Relaxed crystal structures

MgAlON (R3m), relaxed in r2SCAN+rVV10:
{"group": "R3m", "cell": {"a": 3.137, "c": 15.521}, "sites": [["Mg", "3a", 0, 0, 0], ["Al", "3a", 0, 0, 0.4998], ["N", "3a", 0, 0, 0.1319], ["O", "3a", 0, 0, 0.6177]]}
